Relaxed surfaces of Ni4Zn3Ge (Im-3m)

Miller indices refer to the conventional cell with roughly a = 5.7 Å. A slab's termination, or an adsorbate's site, needn't be the most stable one. Unless it was free, the lattice is the bulk crystal's, which may come from another functional.

A (110) slab (3 Ge, 12 Ni and 9 Zn atoms), relaxed in r2SCAN with the first 12 atoms held:
24
Lattice="4.9524 0 0 -1.6508 4.6692 0 0 0 24.0891" pbc="T T F"
Ge 1.651 2.335 5.646
Zn 0 0 5.659
Ni 2.476 0 5.819
Ni -0.825 2.335 5.819
Ni 0.798 1.129 7.778
Zn 3.267 1.192 7.768
Zn 0.035 3.477 7.768
Ni 2.503 3.54 7.778
Ge 0 0 9.784
Ni 2.476 0 9.784
Ni -0.825 2.335 9.784
Zn 1.651 2.335 9.784
Ni 0.809 1.145 11.793
Zn 3.294 1.173 11.819
Zn 0.007 3.497 11.819
Ni 2.492 3.524 11.793
Ge 1.651 2.335 13.733
Zn 0 0 13.812
Ni 2.476 0 13.87
Ni -0.825 2.335 13.87
Ni 0.894 1.264 15.664
Ni 2.408 3.405 15.664
Zn 3.383 1.11 16.013
Zn -0.081 3.559 16.013

A (110) slab with H added as an adsorbate (9 Ge, 1 H, 36 Ni and 27 Zn atoms), relaxed in r2SCAN with the first 36 atoms held:
73
Lattice="-6.6032 4.6692 0 -1.6508 -9.3383 0 0 0 24.0891" pbc="T T F"
Ge -6.603 -2.335 5.646
Ge -1.651 -2.335 5.646
Ge -3.302 2.335 5.646
Zn -3.302 -4.669 5.659
Zn -4.952 0 5.659
Zn 0 0 5.659
Ni -2.476 -7.004 5.819
Ni -5.778 -4.669 5.819
Ni -0.825 -4.669 5.819
Ni -4.127 -2.335 5.819
Ni -2.476 0 5.819
Ni -5.778 2.335 5.819
Zn -1.616 -5.861 7.768
Ni -4.1 -5.798 7.778
Ni -7.456 -3.54 7.778
Zn -4.987 -3.477 7.768
Ni -2.503 -3.54 7.778
Zn -3.267 -1.192 7.768
Ni -5.751 -1.129 7.778
Ni -0.798 -1.129 7.778
Ni -4.154 1.129 7.778
Zn -6.638 1.192 7.768
Zn -1.686 1.192 7.768
Zn -4.918 3.477 7.768
Ni -2.476 -7.004 9.784
Ni -5.778 -4.669 9.784
Ge -3.302 -4.669 9.784
Ni -0.825 -4.669 9.784
Zn -6.603 -2.335 9.784
Ni -4.127 -2.335 9.784
Zn -1.651 -2.335 9.784
Ge -4.952 0 9.784
Ni -2.476 0 9.784
Ge 0 0 9.784
Ni -5.778 2.335 9.784
Zn -3.302 2.335 9.784
Ni -4.105 -5.806 11.804
Zn -1.639 -5.843 11.819
Ni -7.45 -3.533 11.804
Zn -4.962 -3.493 11.819
Ni -2.495 -3.528 11.795
Zn -3.291 -1.175 11.812
Ni -5.761 -1.144 11.806
Ni -0.807 -1.141 11.795
Ni -4.144 1.144 11.806
Zn -6.614 1.175 11.812
Zn -1.662 1.174 11.819
Zn -4.942 3.493 11.819
Ge -4.946 -6.995 13.732
Ge -6.609 -2.343 13.732
Ge -1.651 -2.335 13.725
Zn -3.29 -4.653 13.839
Zn -4.952 0 13.818
Zn -0.012 -0.017 13.839
Ni -2.476 -7.004 13.855
Ni -5.778 -4.669 13.855
Ni -0.823 -4.657 13.867
Ni -4.117 -2.328 13.867
Ni -2.479 -0.012 13.867
Ni -5.788 2.328 13.867
Ni -4.193 -5.93 15.668
Ni -7.363 -3.409 15.668
Ni -2.387 -3.376 15.721
Ni -5.853 -1.274 15.66
Ni -0.914 -1.293 15.721
Ni -4.052 1.274 15.66
Zn -3.219 -8.225 16.002
Zn -6.681 -5.776 16.002
Zn -1.733 -5.783 16.002
Zn -4.874 -3.562 16.002
Zn -3.409 -1.091 16.013
Zn -6.496 1.091 16.013
H -1.651 -2.335 16.766

A (110) slab with H added as an adsorbate (9 Ge, 1 H, 36 Ni and 27 Zn atoms), relaxed in r2SCAN with the first 36 atoms held:
73
Lattice="-6.6032 4.6692 0 -1.6508 -9.3383 0 0 0 24.0891" pbc="T T F"
Zn -1.731 -5.78 5.58
Zn -4.873 -3.558 5.58
Zn -3.381 -1.111 5.58
Zn -6.523 1.111 5.58
Zn -1.571 1.111 5.58
Zn -5.032 3.558 5.58
Ni -4.193 -5.93 5.92
Ni -7.362 -3.408 5.92
Ni -2.41 -3.408 5.92
Ni -5.844 -1.261 5.92
Ni -0.892 -1.261 5.92
Ni -4.061 1.261 5.92
Ni -2.476 -7.004 7.729
Ni -5.778 -4.669 7.729
Ni -0.825 -4.669 7.729
Ni -4.127 -2.335 7.729
Ni -2.476 0 7.729
Ni -5.778 2.335 7.729
Zn -3.302 -4.669 7.778
Ge -6.603 -2.335 7.842
Ge -1.651 -2.335 7.842
Zn -4.952 0 7.778
Zn 0 0 7.778
Ge -3.302 2.335 7.842
Ni -4.127 -5.836 9.784
Zn -1.651 -5.836 9.784
Ni -7.429 -3.502 9.784
Zn -4.952 -3.502 9.784
Ni -2.476 -3.502 9.784
Ni -5.778 -1.167 9.784
Zn -3.302 -1.167 9.784
Ni -0.825 -1.167 9.784
Zn -6.603 1.167 9.784
Ni -4.127 1.167 9.784
Zn -1.651 1.167 9.784
Zn -4.952 3.502 9.784
Zn -4.971 -6.988 11.816
Ni -2.497 -7.013 11.806
Ni -5.799 -4.651 11.817
Ge -3.31 -4.663 11.789
Ni -0.823 -4.646 11.806
Zn -6.623 -2.321 11.819
Ni -4.151 -2.32 11.817
Zn -1.672 -2.322 11.816
Ge -4.96 0.006 11.798
Ni -2.477 0.025 11.816
Ge -0.008 0.005 11.798
Ni -5.801 2.327 11.816
Ni -4.126 -5.774 13.8
Zn -1.642 -5.843 13.788
Ni -7.475 -3.521 13.828
Zn -5 -3.468 13.831
Ni -2.535 -3.524 13.8
Zn -3.276 -1.164 13.81
Ni -5.775 -1.117 13.828
Ni -0.816 -1.115 13.803
Ni -4.173 1.141 13.803
Zn -4.947 3.477 13.81
Zn -3.342 -8.108 13.857
Zn -6.676 1.184 13.857
Ni -2.369 -6.942 15.831
Ni -0.848 -4.791 15.831
Ni -5.795 -4.732 15.765
Ni -4.074 -2.297 15.765
Ni -2.489 0.018 15.773
Ni -5.799 2.341 15.773
Zn -3.357 -4.63 15.915
Ge -6.501 -2.407 15.891
Ge -1.635 -2.33 15.925
Zn -4.96 0.014 15.929
Zn -0.016 0.002 15.929
Ge -3.3 2.318 15.925
H -2.003 -5.588 16.747

A (110) slab with O added as an adsorbate (9 Ge, 36 Ni, 1 O and 27 Zn atoms), relaxed in r2SCAN with the first 36 atoms held:
73
Lattice="-6.6032 4.6692 0 -1.6508 -9.3383 0 0 0 24.0891" pbc="T T F"
Ge -6.603 -2.335 5.646
Ge -1.651 -2.335 5.646
Ge -3.302 2.335 5.646
Zn -3.302 -4.669 5.659
Zn -4.952 0 5.659
Zn 0 0 5.659
Ni -2.476 -7.004 5.819
Ni -5.778 -4.669 5.819
Ni -0.825 -4.669 5.819
Ni -4.127 -2.335 5.819
Ni -2.476 0 5.819
Ni -5.778 2.335 5.819
Zn -1.616 -5.861 7.768
Ni -4.1 -5.798 7.778
Ni -7.456 -3.54 7.778
Zn -4.987 -3.477 7.768
Ni -2.503 -3.54 7.778
Zn -3.267 -1.192 7.768
Ni -5.751 -1.129 7.778
Ni -0.798 -1.129 7.778
Ni -4.154 1.129 7.778
Zn -6.638 1.192 7.768
Zn -1.686 1.192 7.768
Zn -4.918 3.477 7.768
Ni -2.476 -7.004 9.784
Ni -5.778 -4.669 9.784
Ge -3.302 -4.669 9.784
Ni -0.825 -4.669 9.784
Zn -6.603 -2.335 9.784
Ni -4.127 -2.335 9.784
Zn -1.651 -2.335 9.784
Ge -4.952 0 9.784
Ni -2.476 0 9.784
Ge 0 0 9.784
Ni -5.778 2.335 9.784
Zn -3.302 2.335 9.784
Zn -1.649 -5.85 11.825
Ni -4.113 -5.817 11.763
Ni -7.449 -3.53 11.804
Zn -4.966 -3.504 11.825
Ni -2.49 -3.522 11.792
Zn -3.288 -1.165 11.825
Ni -5.764 -1.148 11.792
Ni -0.805 -1.139 11.804
Ni -4.141 1.148 11.763
Zn -6.605 1.181 11.825
Zn -1.659 1.173 11.829
Zn -4.944 3.496 11.829
Ge -6.606 -2.338 13.722
Ge -1.648 -2.331 13.722
Ge -3.302 2.335 13.699
Zn -3.308 -4.679 13.791
Ni -0.825 -4.669 13.844
Ni -4.127 -2.335 13.844
Zn -4.946 0.009 13.791
Zn 0 0 13.832
Ni -2.492 -7.022 13.91
Ni -5.79 -4.69 13.91
Ni -2.464 0.021 13.91
Ni -5.762 2.353 13.91
Ni -2.411 -3.409 15.641
Ni -5.843 -1.26 15.641
Ni -4.205 -5.947 15.655
Ni -7.276 -3.286 15.736
Ni -0.978 -1.383 15.736
Ni -4.049 1.278 15.655
Zn -1.745 -5.726 15.998
Zn -4.817 -3.554 15.998
Zn -3.437 -1.115 15.998
Zn -6.509 1.057 15.998
Zn -1.618 1.144 16.124
Zn -4.985 3.525 16.124
O 0 0 16.603

A (110) slab with O added as an adsorbate (9 Ge, 36 Ni, 1 O and 27 Zn atoms), relaxed in r2SCAN with the first 36 atoms held:
73
Lattice="-6.6032 4.6692 0 -1.6508 -9.3383 0 0 0 24.0891" pbc="T T F"
Ge -6.603 -2.335 5.646
Ge -1.651 -2.335 5.646
Ge -3.302 2.335 5.646
Zn -3.302 -4.669 5.659
Zn -4.952 0 5.659
Zn 0 0 5.659
Ni -2.476 -7.004 5.819
Ni -5.778 -4.669 5.819
Ni -0.825 -4.669 5.819
Ni -4.127 -2.335 5.819
Ni -2.476 0 5.819
Ni -5.778 2.335 5.819
Zn -1.616 -5.861 7.768
Ni -4.1 -5.798 7.778
Ni -7.456 -3.54 7.778
Zn -4.987 -3.477 7.768
Ni -2.503 -3.54 7.778
Zn -3.267 -1.192 7.768
Ni -5.751 -1.129 7.778
Ni -0.798 -1.129 7.778
Ni -4.154 1.129 7.778
Zn -6.638 1.192 7.768
Zn -1.686 1.192 7.768
Zn -4.918 3.477 7.768
Ni -2.476 -7.004 9.784
Ni -5.778 -4.669 9.784
Ge -3.302 -4.669 9.784
Ni -0.825 -4.669 9.784
Zn -6.603 -2.335 9.784
Ni -4.127 -2.335 9.784
Zn -1.651 -2.335 9.784
Ge -4.952 0 9.784
Ni -2.476 0 9.784
Ge 0 0 9.784
Ni -5.778 2.335 9.784
Zn -3.302 2.335 9.784
Zn -6.619 -5.806 11.815
Ni -4.129 -5.789 11.786
Zn -1.672 -5.822 11.817
Ni -7.482 -3.498 11.803
Zn -4.999 -3.469 11.822
Ni -2.522 -3.516 11.786
Zn -3.335 -1.163 11.815
Ni -5.799 -1.119 11.803
Ni -0.83 -1.097 11.798
Ni -4.195 1.148 11.798
Zn -6.652 1.205 11.818
Zn -1.702 1.201 11.818
Ge -1.73 -2.253 13.693
Ge -3.405 2.382 13.693
Zn -3.412 -4.591 13.821
Ge -6.695 -2.269 13.761
Ni -2.61 0.059 13.841
Ni -5.878 2.442 13.841
Zn -1.747 -9.229 13.855
Ni -2.574 -6.923 13.871
Ni -5.875 -4.569 13.887
Ni -0.934 -4.604 13.871
Ni -4.254 -2.277 13.887
Zn -5.088 0.054 13.855
Ni -4.396 -5.895 15.632
Ni -2.511 -3.229 15.632
Ni -1.063 -1.153 15.656
Ni -4.219 1.387 15.656
Ni -7.568 -3.199 15.783
Ni -6.11 -1.137 15.783
Zn -2.013 -5.581 15.983
Zn -3.541 -0.973 15.98
Zn -1.757 1.199 15.993
Zn -6.669 1.256 15.993
Zn -5.216 3.663 15.98
Zn -4.842 -3.58 16.157
O -6.253 -2.582 16.952
